Relaxed crystal structures

Ca4Zr3O10 (Pbca), relaxed in HSE06:
{"group": "Pbca", "cell": {"a": 5.612, "b": 5.778, "c": 27.813}, "sites": [["Ca", "8c", 0.011, 0.0494, 0.4288], ["Ca", "8c", 0.0076, 0.5557, 0.7907], ["Zr", "4a", 0, 0, 0], ["Zr", "8c", -0.0005, 0.0017, 0.8558], ["O", "8c", 0.0988, 0.5441, 0.2851], ["O", "8c", 0.1053, 0.5407, 0.5717], ["O", "8c", 0.1985, 0.7029, 0.1596], ["O", "8c", 0.1955, 0.6953, 0.8715], ["O", "8c", 0.1993, 0.7013, 0.9841]]}

Mg4Ti3O10 (Pbca), relaxed in HSE06:
{"group": "Pbca", "cell": {"a": 5.099, "b": 5.284, "c": 25.092}, "sites": [["Mg", "8c", -0.0028, 0.0548, 0.4299], ["Mg", "8c", 0.0014, 0.5554, 0.7892], ["Ti", "4a", 0, 0, 0], ["Ti", "8c", 0.0096, -0.0018, 0.8515], ["O", "8c", 0.1246, 0.5689, 0.2815], ["O", "8c", 0.1159, 0.5528, 0.5732], ["O", "8c", 0.1914, 0.719, 0.1678], ["O", "8c", 0.1712, 0.6555, 0.8708], ["O", "8c", 0.1814, 0.6855, 0.9826]]}
